Relaxed point defects in MgGeO3 (Pbca)

Each is one defect in a periodic cell, named by the atoms that it adds and removes. Nearby atoms may have rearranged, and its site needn't be the most stable one. Unless it was free, the lattice is the bulk crystal's, which may come from another functional.

Al in place of one Ge atom (AlGe31Mg32O96, charge -1), relaxed in r2SCAN:
160
Lattice="-5.3437 0 8.9467 5.3437 0 8.9467 0 18.8519 0" pbc="T T T"
Mg 0.818 2.31 1.41
O 0.092 12.79 1.429
Ge 0.21 14.538 1.375
O 0.708 17.785 1.559
O 0.867 5.799 1.852
O -0.854 15.224 2.629
O -0.705 8.374 2.905
O 1.706 1.221 3.008
Ge 1.032 8.896 3.044
O 0.973 10.655 3.017
Ge 1.645 18.315 3.031
O -0.081 3.354 3.055
Ge -0.202 5.093 3.098
Mg -0.816 11.755 3.058
O 2.504 3.531 4.306
O 0.173 12.939 4.323
Mg -1.811 7.114 4.379
O 1.787 8.108 4.378
Mg -0.872 16.57 4.387
O 0.883 17.517 4.353
O -0.902 1.32 4.579
Mg 0.876 2.249 4.6
O -0.162 5.917 4.621
O -1.779 10.748 4.569
Mg 1.817 11.736 4.567
O -2.513 15.324 4.626
Ge 2.459 4.315 5.846
Ge -1.63 0.55 5.949
Ge -2.885 4.316 5.859
O -2.761 6.064 5.905
O 2.586 6.064 5.903
Mg 0.822 7.097 5.89
O -0.967 8.2 5.928
Ge -1.026 9.958 5.904
Ge 0.215 13.755 5.851
O 0.078 15.489 5.891
Mg -3.49 16.55 5.886
Mg 1.826 16.591 5.92
O -1.721 17.636 5.921
O -3.389 1.063 6.036
O 1.943 1.061 6.047
O 0.711 10.481 6.043
O 0.844 3.647 6.302
O -3.525 13.047 6.327
O 1.815 13.041 6.323
O -1.822 3.637 7.113
O 3.517 3.629 7.102
O -0.855 13.039 7.09
O -0.721 1.062 7.398
O -1.963 10.482 7.377
O 3.382 10.481 7.375
Ge -4.332 0.54 7.5
Al 1.016 0.536 7.521
O -0.087 6.066 7.517
Mg -1.85 7.096 7.533
Mg 3.493 7.094 7.534
O -3.64 8.198 7.494
O 1.706 8.199 7.495
Ge -3.698 9.955 7.517
Ge 1.646 9.956 7.517
O -2.574 15.5 7.509
O 2.764 15.489 7.514
Mg -0.794 16.583 7.524
O -4.38 17.629 7.489
O 0.951 17.639 7.479
Ge -0.208 4.316 7.573
Ge -2.449 13.762 7.563
Ge 2.884 13.753 7.565
O -3.574 1.32 8.842
O 1.772 1.311 8.845
Mg -1.791 2.256 8.831
O -2.838 5.912 8.799
O 2.507 5.912 8.804
O -5.167 15.316 8.778
O 0.15 15.314 8.784
Mg 3.481 2.258 8.858
O -4.45 10.748 8.851
O 0.892 10.748 8.85
Mg -0.854 11.74 8.853
Mg 4.489 11.735 8.852
Mg -4.485 7.109 9.042
Mg 0.858 7.113 9.042
O -0.888 8.109 9.042
O 4.458 8.105 9.043
Mg -3.533 16.561 9.029
Mg 1.778 16.61 8.988
O 5.155 3.519 9.112
O -0.179 3.553 9.123
O -2.499 12.949 9.093
O 2.843 12.938 9.092
O -1.789 17.521 9.054
O 3.577 17.503 9.052
Mg 0.849 2.28 10.31
Ge -2.874 5.09 10.323
Ge 2.468 5.104 10.337
Ge 0.206 14.542 10.326
O -0.971 1.223 10.414
O 4.384 1.221 10.417
O -2.759 3.351 10.368
O 2.593 3.37 10.402
Ge -1.642 8.898 10.377
Ge 3.704 8.896 10.377
O -1.702 10.656 10.401
O 3.643 10.654 10.4
Mg -3.487 11.76 10.359
Mg 1.854 11.756 10.361
O 0.091 12.792 10.382
Ge -1.024 18.32 10.375
Ge 4.313 18.317 10.377
O -3.377 8.37 10.517
O 1.967 8.373 10.517
O 0.698 17.77 10.535
O 0.869 5.82 10.808
O -3.525 15.225 10.787
O 1.817 15.226 10.779
O -1.805 5.804 11.563
O 3.544 5.816 11.572
O -0.853 15.222 11.592
O -1.965 17.785 11.847
O 3.376 17.781 11.846
O -0.707 8.372 11.85
O 1.707 1.221 11.97
Mg -1.844 2.307 12.008
Mg 3.496 2.309 12.021
O -0.081 3.355 11.984
Ge -0.204 5.093 12.036
Ge 1.03 8.895 11.99
O 0.97 10.654 11.967
Mg -0.817 11.759 12.007
O -2.581 12.796 11.993
O 2.763 12.79 11.987
Ge 2.877 14.54 12.033
Ge 1.644 18.317 11.993
Ge -2.468 14.545 12.053
O 2.5 3.532 13.266
Mg -1.812 7.11 13.324
O 1.784 8.106 13.325
O 0.173 12.941 13.276
Mg -0.873 16.576 13.341
O 0.891 17.522 13.323
O -0.895 1.322 13.526
Mg 0.857 2.281 13.511
O -1.779 10.747 13.515
Mg 1.819 11.738 13.514
O -0.167 5.906 13.566
O -2.52 15.341 13.587
Mg 0.819 7.093 14.834
Ge -1.026 9.955 14.849
Ge 0.216 13.753 14.806
Ge -1.697 0.556 14.861
O -0.966 8.197 14.874
O 0.089 15.492 14.852
O -1.699 17.638 14.877
O 0.71 10.483 14.991
O 0.849 3.627 15.267
O -0.858 13.041 16.042
O -0.718 1.068 16.324
Ge -0.22 4.307 16.522
O -0.089 6.056 16.466
Mg -0.825 16.547 16.474

Al in place of one Ge atom (AlGe31Mg32O96, charge +1), relaxed in r2SCAN:
160
Lattice="-5.3437 0 8.9467 5.3437 0 8.9467 0 18.8519 0" pbc="T T T"
Mg 0.834 2.318 1.415
O 0.077 12.794 1.428
Ge 0.22 14.537 1.377
O 0.712 17.789 1.567
O 0.865 5.801 1.832
O -0.828 15.2 2.663
O -0.699 8.368 2.898
O 1.717 1.226 3.014
O -0.072 3.364 3.04
Ge 1.037 8.9 3.038
O 0.969 10.656 3.016
Mg -0.826 11.738 3.026
Ge 1.653 18.321 3.032
Ge -0.197 5.107 3.086
O 2.527 3.513 4.323
Mg -1.797 7.129 4.373
O 1.793 8.111 4.375
O 0.038 12.867 4.41
Mg -0.846 16.532 4.411
O 0.893 17.544 4.375
O -0.882 1.319 4.564
Mg 0.872 2.298 4.564
O -0.142 5.917 4.615
O -1.77 10.75 4.565
Mg 1.781 11.744 4.605
O -2.548 15.36 4.596
Ge -1.643 0.538 5.903
Ge -2.874 4.325 5.851
Ge 2.471 4.322 5.853
O -2.745 6.069 5.897
O 2.603 6.065 5.897
Mg 0.837 7.111 5.887
O -0.96 8.203 5.924
Ge -1.016 9.96 5.916
Al 0.208 13.747 5.911
O 0.071 15.473 5.901
Mg -3.503 16.543 5.898
Mg 1.815 16.51 5.898
O -1.72 17.636 5.922
O -3.376 1.074 6.044
O 1.969 1.069 6.043
O 0.713 10.479 6.052
O 0.861 3.629 6.307
O -3.506 13.056 6.292
O 1.827 13.084 6.251
O -1.812 3.631 7.104
O 3.533 3.629 7.106
O -0.833 13.058 7.145
O -0.701 1.071 7.369
O -1.971 10.497 7.366
O 3.381 10.49 7.372
Ge -4.314 0.536 7.509
Ge 1.031 0.534 7.509
O -0.073 6.067 7.512
Mg -1.837 7.112 7.526
Mg 3.508 7.11 7.525
O -3.629 8.204 7.489
O 1.717 8.198 7.492
Ge -3.703 9.961 7.51
Ge 1.651 9.955 7.521
Ge 2.867 13.732 7.517
O -2.597 15.488 7.509
O 2.756 15.483 7.519
Mg -0.819 16.517 7.488
O -4.382 17.631 7.488
O 0.966 17.631 7.492
Ge -0.202 4.324 7.559
Ge -2.433 13.743 7.553
O -3.553 1.315 8.849
O 1.788 1.321 8.847
Mg -1.801 2.299 8.848
Mg 3.543 2.298 8.848
O -2.814 5.916 8.796
O 2.53 5.914 8.795
Mg -0.865 11.748 8.833
Mg 4.477 11.732 8.839
O -5.195 15.359 8.806
O 0.142 15.365 8.814
O -4.459 10.744 8.851
O 0.88 10.734 8.856
Mg -4.47 7.128 9.039
Mg 0.872 7.126 9.039
O -0.879 8.117 9.035
O 4.466 8.111 9.038
Mg -3.527 16.556 9.027
Mg 1.815 16.555 9.031
O -1.772 17.535 9.026
O 3.562 17.543 9.037
O -0.148 3.516 9.091
O 5.199 3.514 9.089
O 2.799 12.921 9.057
O -2.551 12.953 9.1
Ge -2.869 5.106 10.327
Ge 2.476 5.106 10.325
Ge 0.22 14.533 10.332
O -0.954 1.224 10.395
O 4.388 1.227 10.399
Mg 0.834 2.318 10.361
O -2.744 3.362 10.373
O 2.599 3.362 10.373
Ge -1.637 8.906 10.371
Ge 3.707 8.895 10.374
O -1.707 10.663 10.397
O 3.634 10.653 10.391
Mg -3.503 11.74 10.366
Mg 1.836 11.741 10.357
O 0.07 12.792 10.378
Ge -1.017 18.318 10.369
Ge 4.322 18.321 10.379
O -3.368 8.366 10.516
O 1.973 8.363 10.519
O 0.714 17.783 10.519
O 0.865 5.8 10.776
O -3.515 15.236 10.775
O 1.839 15.216 10.766
O -1.808 5.8 11.581
O 3.536 5.802 11.579
O -0.838 15.224 11.59
O -0.699 8.368 11.84
O -1.96 17.785 11.835
O 3.384 17.781 11.844
O 1.717 1.225 11.962
Mg -1.838 2.316 11.998
Mg 3.507 2.319 11.998
O -0.074 3.363 11.988
Ge -0.197 5.107 12.03
Ge 1.031 8.901 11.982
O 0.964 10.658 11.965
Mg -0.84 11.747 12.007
O -2.627 12.802 12.007
O 2.744 12.783 11.975
Ge -2.455 14.543 12.029
Ge 2.891 14.523 12.028
Ge 1.655 18.32 11.983
O 2.525 3.516 13.267
Mg -1.799 7.13 13.319
O 1.8 8.13 13.326
O 0.142 12.941 13.28
Mg -0.863 16.564 13.33
O 0.892 17.543 13.326
O -0.882 1.312 13.511
Mg 0.87 2.299 13.511
O -1.797 10.748 13.514
Mg 1.806 11.737 13.512
O -0.133 5.928 13.554
O -2.517 15.369 13.55
Mg 0.837 7.116 14.837
Ge -1.029 9.962 14.846
Ge 0.221 13.75 14.813
O 0.079 15.493 14.849
Ge -1.643 0.531 14.851
O -0.957 8.204 14.869
O -1.714 17.627 14.876
O 0.706 10.495 14.988
O 0.859 3.632 15.25
O -0.833 13.061 16.073
O -0.703 1.07 16.317
Ge -0.202 4.324 16.505
O -0.071 6.067 16.459
Mg -0.835 16.535 16.471

Al in place of one Ge atom (AlGe31Mg32O96, atomic moments summing to 0.8 μB), loosely relaxed in r2SCAN:
160
Lattice="-5.3437 0 8.9467 5.3437 0 8.9467 0 18.8519 0" pbc="T T T"
Mg 0.836 2.322 1.407
O 0.089 12.795 1.429
Ge 0.199 14.539 1.389
O 0.702 17.79 1.568
O 0.859 5.795 1.85
O -0.864 15.228 2.641
O -0.702 8.362 2.903
O 1.71 1.222 3.001
O -0.071 3.355 3.046
Ge 1.031 8.898 3.043
O 0.969 10.655 3.017
Ge 1.642 18.315 3.043
Mg -1.836 2.316 3.076
Ge -0.205 5.096 3.103
Mg -0.819 11.752 3.063
O 2.525 3.523 4.296
O 0.174 12.944 4.323
Mg -1.808 7.126 4.382
O 1.786 8.108 4.377
Mg -0.874 16.552 4.391
O 0.874 17.536 4.371
O -0.895 1.313 4.568
Mg 0.88 2.261 4.581
O -0.166 5.907 4.632
O -1.779 10.745 4.572
Mg 1.816 11.731 4.569
O -2.526 15.331 4.628
Ge 2.484 4.324 5.826
Ge -1.649 0.539 5.92
Ge -2.883 4.324 5.86
O -2.754 6.066 5.91
O 2.592 6.068 5.899
Mg 0.828 7.11 5.886
O -0.962 8.198 5.935
Ge -1.024 9.959 5.907
Ge 0.216 13.75 5.854
O 0.072 15.489 5.901
Mg -3.503 16.535 5.894
Mg 1.824 16.569 5.918
O -1.73 17.628 5.921
O -3.398 1.061 6.034
O 0.711 10.485 6.047
O 1.958 1.079 6.059
O 0.865 3.639 6.267
O -3.522 13.051 6.324
O 1.822 13.052 6.322
O -1.814 3.639 7.122
O 3.526 3.635 7.101
O -0.851 13.045 7.099
Al 0.963 0.507 7.434
O -0.736 1.059 7.372
O -1.96 10.486 7.379
O 3.382 10.485 7.378
Ge -4.336 0.537 7.503
Ge -0.191 4.313 7.516
O -0.081 6.053 7.533
Mg -1.847 7.109 7.539
Mg 3.498 7.107 7.535
O -3.634 8.203 7.495
O 1.709 8.198 7.494
Ge -3.696 9.962 7.52
Ge 1.648 9.958 7.519
O -2.594 15.495 7.519
O 2.757 15.494 7.525
Mg -0.813 16.563 7.53
O -4.394 17.63 7.492
O 0.95 17.632 7.493
Ge -2.451 13.754 7.567
Ge 2.885 13.753 7.573
O -3.576 1.318 8.842
O 1.73 1.336 8.816
Mg -1.792 2.232 8.811
Mg 3.547 2.302 8.846
O -2.834 5.912 8.8
O 2.514 5.9 8.796
O 0.134 15.323 8.798
O -5.216 15.367 8.816
O -4.452 10.748 8.855
O 0.892 10.744 8.855
Mg -0.855 11.733 8.857
Mg 4.486 11.731 8.856
O -0.041 3.406 9.011
Mg -4.48 7.129 9.044
Mg 0.87 7.127 9.047
O -0.883 8.103 9.047
O 4.456 8.104 9.047
Mg -3.542 16.555 9.035
Mg 1.768 16.575 9.001
O 3.526 17.588 9.034
O 5.181 3.529 9.107
O -2.499 12.95 9.099
O 2.84 12.945 9.102
O -1.799 17.532 9.05
O -2.711 3.362 10.343
Ge -2.879 5.105 10.329
Ge 2.47 5.095 10.326
Ge 0.198 14.535 10.333
O -0.959 1.22 10.407
O 4.366 1.227 10.401
Mg 0.835 2.288 10.422
O 2.589 3.348 10.379
Ge -1.64 8.897 10.379
Ge 3.703 8.896 10.381
O -1.703 10.654 10.404
O 3.64 10.653 10.405
Mg -3.489 11.756 10.361
Mg 1.852 11.751 10.363
O 0.088 12.788 10.386
Ge -1.032 18.312 10.378
Ge 4.318 18.319 10.39
O -3.374 8.364 10.521
O 1.97 8.359 10.525
O 0.711 17.807 10.516
O 0.848 5.774 10.77
O -3.532 15.227 10.787
O 1.806 15.232 10.789
O -1.812 5.801 11.578
O 3.529 5.79 11.582
O -0.862 15.227 11.592
O -0.701 8.363 11.848
O 3.376 17.779 11.848
O -1.968 17.789 11.851
O 1.717 1.212 11.97
Mg -1.84 2.305 12
O -0.08 3.361 11.987
Ge -0.208 5.104 12.045
Ge 1.032 8.897 11.993
O 0.97 10.654 11.968
Mg -0.819 11.755 12.011
O -2.584 12.794 11.994
O 2.76 12.789 11.991
Ge 2.867 14.535 12.041
Ge 1.643 18.303 12.003
Ge -2.475 14.54 12.051
O 2.51 3.518 13.277
Mg -1.806 7.133 13.325
O 1.785 8.102 13.325
O 0.17 12.946 13.276
Mg -0.881 16.557 13.341
O 0.877 17.521 13.328
O -0.885 1.319 13.516
Mg 0.863 2.286 13.527
O -1.779 10.747 13.517
Mg 1.817 11.732 13.517
O -0.16 5.905 13.576
O -2.535 15.347 13.579
Ge -1.683 0.552 14.846
Mg 0.827 7.11 14.838
Ge 0.215 13.749 14.808
O -0.962 8.202 14.877
Ge -1.024 9.961 14.852
O 0.075 15.491 14.86
O -1.711 17.639 14.875
O 0.711 10.488 14.995
O 0.858 3.626 15.272
O -0.85 13.053 16.06
O -0.726 1.072 16.321
Ge -0.208 4.326 16.519
O -0.082 6.068 16.465
Mg -0.841 16.553 16.469

Al in place of one Ge atom (AlGe31Mg32O96, charge +3), loosely relaxed in r2SCAN:
160
Lattice="-5.3437 0 8.9467 5.3437 0 8.9467 0 18.8519 0" pbc="T T T"
O 0.033 12.82 1.395
Ge 0.107 14.559 1.419
O 0.703 17.804 1.586
O 0.862 5.782 1.864
O -0.906 15.212 2.724
O -0.725 8.337 2.894
O 1.755 1.207 2.96
O -0.061 3.344 3.012
Ge 1.005 8.889 3.031
O 0.923 10.648 3.007
Mg -1.831 2.34 3.091
Ge -0.203 5.091 3.111
Mg -0.858 11.722 3.062
Ge 1.698 18.306 3.052
O 2.502 3.512 4.27
O 0.125 12.974 4.32
Mg 0.891 2.248 4.439
Mg -1.822 7.128 4.384
O 1.759 8.089 4.36
Mg -0.863 16.506 4.413
O 0.904 17.518 4.368
O -0.862 1.253 4.532
O -1.81 10.72 4.561
Mg 1.776 11.719 4.557
O -0.187 5.826 4.682
O -2.51 15.291 4.711
Mg 1.904 16.418 5.735
Ge 2.528 4.307 5.796
Ge -1.59 0.487 5.909
Ge -2.876 4.332 5.871
O 2.555 6.036 5.895
O -2.756 6.064 5.923
Mg 0.82 7.134 5.867
O -0.969 8.187 5.936
Ge -1.049 9.949 5.901
Ge 0.172 13.755 5.86
O -3.343 1.02 6.025
O 0.681 10.499 6.041
O 0.105 15.527 5.969
O -1.685 17.577 5.96
O 1.938 1.184 6.073
O 0.899 3.489 6.336
O -3.593 13.011 6.285
O 1.796 13.111 6.315
O 3.548 3.615 7.094
O -0.892 13.104 7.124
O -1.798 3.643 7.164
O -0.682 1.026 7.351
Al 0.9 1.823 7.382
O -1.992 10.498 7.363
O 3.354 10.51 7.361
Ge -4.316 0.523 7.474
Ge -0.2 4.348 7.511
Mg -1.869 7.142 7.545
Mg 3.488 7.126 7.53
O -3.65 8.21 7.488
O 1.696 8.197 7.479
Ge -3.731 9.968 7.504
Ge 1.625 9.96 7.504
O 2.692 15.592 7.531
Mg -1.005 16.359 7.549
O -4.419 17.617 7.471
O -0.071 6.051 7.567
Ge -2.553 13.674 7.558
Ge 2.832 13.807 7.578
O -2.748 15.425 7.569
O 2.352 18.634 8.233
O 0.256 3.051 8.694
O 1.998 1.07 8.767
O -3.577 1.281 8.84
Mg -1.815 2.176 8.791
O -2.845 5.906 8.787
O 2.516 5.877 8.772
O 0.873 10.741 8.844
O -4.502 10.759 8.828
Mg -0.895 11.684 8.847
Mg 4.431 11.734 8.838
O 0.204 15.415 8.812
Mg 3.704 2.363 8.863
Mg -4.491 7.153 9.042
O -0.889 8.092 9.046
O 4.434 8.102 9.042
O 5.206 15.597 8.977
O -1.799 17.512 9.005
O 3.456 17.735 9.031
O 5.25 3.569 9.094
Mg 0.886 7.163 9.065
O -2.544 12.916 9.104
O 2.777 13.027 9.119
Mg -3.613 16.562 9.056
Mg 1.882 16.375 9.251
Mg -4.437 2.363 10.33
O 2.582 3.303 10.317
O -2.625 3.367 10.302
Ge -2.875 5.116 10.323
Ge 2.48 5.072 10.298
Mg -3.545 11.719 10.346
O 0.049 12.774 10.345
Ge 0.182 14.501 10.312
Ge -1.005 18.293 10.321
O -0.916 1.203 10.377
O 4.4 1.276 10.413
Ge -1.66 8.876 10.376
Ge 3.68 8.893 10.376
O -1.738 10.631 10.395
O 3.604 10.652 10.39
Mg 1.818 11.731 10.352
Mg 0.817 2.321 10.525
O 1.953 8.331 10.526
O -3.398 8.353 10.511
O 0.746 17.792 10.475
Ge 4.379 18.406 10.509
O 0.813 5.673 10.699
O -3.598 15.225 10.748
O 1.768 15.198 10.886
O -0.924 15.241 11.481
O 3.51 5.732 11.592
O -1.819 5.788 11.591
O -0.719 8.335 11.843
O 3.355 17.743 11.808
O -1.932 17.776 11.807
O 0.93 10.637 11.95
O 1.73 1.21 11.971
Mg -1.812 2.298 12.001
O -0.075 3.354 11.999
Ge 1.009 8.883 11.988
Mg -0.867 11.709 11.987
O -2.633 12.759 11.952
O 2.72 12.752 12.005
Ge -2.498 14.49 11.956
Ge 1.618 18.311 11.993
Ge -0.21 5.109 12.05
Ge 2.843 14.478 12.13
O 0.117 12.956 13.222
O 2.536 3.483 13.312
Mg -1.822 7.143 13.312
O 1.765 8.083 13.316
Mg -0.866 16.522 13.258
O 0.881 17.498 13.306
O -0.892 1.309 13.54
O -1.819 10.745 13.509
Mg 1.766 11.675 13.507
O -2.479 15.276 13.501
Mg 0.87 2.282 13.571
O -0.17 5.874 13.595
Mg 0.814 7.132 14.834
Ge -1.061 9.953 14.84
Ge 0.153 13.732 14.761
O 0.051 15.486 14.817
Mg 1.816 16.512 14.836
O -1.78 17.648 14.838
Ge -1.721 0.572 14.874
O -0.995 8.194 14.867
O 0.674 10.479 14.974
O 0.884 3.601 15.291
O -0.883 13.152 16.093
O -0.709 1.057 16.328
Mg -0.83 16.532 16.332
O -0.09 6.09 16.445
Ge -0.18 4.36 16.501

Al in place of one Ge atom (AlGe31Mg32O96, charge +2, atomic moments summing to 0.9 μB), loosely relaxed in r2SCAN:
160
Lattice="-5.3437 0 8.9467 5.3437 0 8.9467 0 18.8519 0" pbc="T T T"
O 0.053 12.786 1.435
Ge 0.187 14.525 1.394
O 0.754 17.771 1.612
O 0.846 5.783 1.849
O -0.854 15.236 2.659
O -0.724 8.34 2.889
O 1.743 1.207 2.961
O -0.09 3.34 2.999
Ge 1.006 8.893 3.032
O 0.934 10.649 3.021
Ge -0.221 5.086 3.095
Mg -0.848 11.739 3.063
Ge 1.708 18.301 3.063
O 2.464 3.546 4.252
O 0.13 12.977 4.332
Mg 0.872 2.247 4.43
Mg -1.83 7.128 4.373
O 1.76 8.086 4.357
Mg -0.843 16.544 4.407
O 0.93 17.534 4.403
O -0.887 1.294 4.555
O -1.81 10.735 4.56
Mg 1.787 11.737 4.565
O -0.196 5.843 4.657
O -2.47 15.309 4.677
Ge -2.923 4.337 5.849
Ge 2.491 4.308 5.795
Mg 1.934 16.417 5.751
Ge -1.622 0.507 5.913
O 2.549 6.039 5.893
O -2.771 6.07 5.91
Mg 0.811 7.134 5.861
O -0.978 8.193 5.925
Ge -1.05 9.957 5.897
Ge 0.178 13.767 5.869
Mg -3.502 16.504 5.9
O -3.379 1.027 6.025
O 1.907 1.251 6.042
O 0.682 10.496 6.041
O 0.122 15.537 5.963
O -1.671 17.597 5.972
O 0.852 3.524 6.334
O -3.588 13.027 6.293
O 1.788 13.1 6.334
O 3.505 3.605 7.09
O -1.852 3.664 7.148
O -0.888 13.104 7.129
O -0.734 1.068 7.354
Al 0.851 1.857 7.364
O -1.992 10.495 7.363
O 3.355 10.494 7.367
Ge -4.346 0.51 7.477
Ge -0.26 4.372 7.509
O -0.089 6.074 7.55
Mg 3.48 7.12 7.527
Mg -1.878 7.152 7.538
O -3.66 8.209 7.485
O 1.689 8.198 7.48
Ge -3.732 9.969 7.504
Ge 1.623 9.962 7.509
O -2.671 15.444 7.543
O 2.708 15.578 7.515
Mg -0.962 16.407 7.548
O -4.387 17.608 7.484
Ge -2.545 13.695 7.562
Ge 2.844 13.809 7.582
O 2.029 18.655 8.227
O 1.836 1.127 8.747
O 0.173 3.105 8.706
O -3.604 1.291 8.829
Mg -1.841 2.178 8.798
O -2.838 5.915 8.792
O 2.505 5.876 8.767
O 0.873 10.748 8.847
O -4.496 10.751 8.836
Mg -0.885 11.718 8.847
Mg 4.446 11.744 8.843
O -5.249 15.362 8.828
O 0.246 15.48 8.807
Mg 3.665 2.272 8.87
Mg -4.498 7.144 9.038
O -0.892 8.102 9.042
O 4.43 8.097 9.04
O -1.772 17.517 9.03
O 5.195 3.537 9.093
Mg 0.879 7.159 9.062
O -2.552 12.919 9.101
O 2.804 13.01 9.115
Mg -3.567 16.543 9.056
O 3.677 17.462 9.126
Mg 1.919 16.536 9.221
Mg -4.478 2.328 10.328
O 2.56 3.283 10.306
O -2.666 3.365 10.304
Ge 2.467 5.05 10.283
Ge -2.888 5.113 10.322
Mg 1.828 11.755 10.349
O 0.07 12.821 10.328
Ge 0.237 14.556 10.298
O -0.945 1.206 10.386
O 4.388 1.208 10.418
Ge -1.657 8.891 10.373
Ge 3.681 8.896 10.371
O -1.723 10.646 10.395
O 3.608 10.653 10.392
Mg -3.532 11.72 10.355
Ge -0.993 18.293 10.359
Mg 0.799 2.283 10.492
O 1.951 8.339 10.524
O -3.394 8.363 10.511
Ge 4.389 18.31 10.471
O 0.742 17.791 10.55
O 0.809 5.675 10.691
O -3.539 15.222 10.778
O 1.826 15.236 10.848
O -0.862 15.255 11.506
O 3.495 5.729 11.571
O -1.824 5.793 11.582
O -0.716 8.349 11.839
O -1.914 17.784 11.847
O 0.941 10.656 11.946
O 3.396 17.788 11.893
O 1.706 1.215 11.982
Mg -1.837 2.296 12.007
Mg 3.49 2.31 12.026
O -0.098 3.349 11.982
Ge -0.217 5.102 12.037
Ge 1.012 8.9 11.985
Mg -0.851 11.728 11.991
O -2.608 12.765 11.963
O 2.736 12.78 11.995
Ge -2.436 14.497 11.975
Ge 1.657 18.31 12.036
Ge 2.897 14.512 12.085
O 0.124 12.957 13.235
O 2.496 3.496 13.287
Mg -1.823 7.137 13.308
O 1.764 8.096 13.314
Mg -0.843 16.554 13.304
O 0.904 17.521 13.359
O -1.814 10.741 13.507
Mg 1.777 11.715 13.504
O -2.436 15.267 13.526
O -0.934 1.327 13.564
Mg 0.838 2.268 13.559
O -0.167 5.885 13.575
Mg 0.806 7.13 14.829
Ge -1.059 9.954 14.842
Ge 0.153 13.745 14.772
O 0.068 15.494 14.839
Ge -1.773 0.573 14.892
O -0.996 8.192 14.865
O -1.778 17.653 14.859
O 0.677 10.479 14.972
O 0.837 3.608 15.273
O -0.902 13.103 16.055
O -0.745 1.04 16.341
O -0.102 6.07 16.449
Mg -0.812 16.533 16.431
Ge -0.226 4.337 16.506
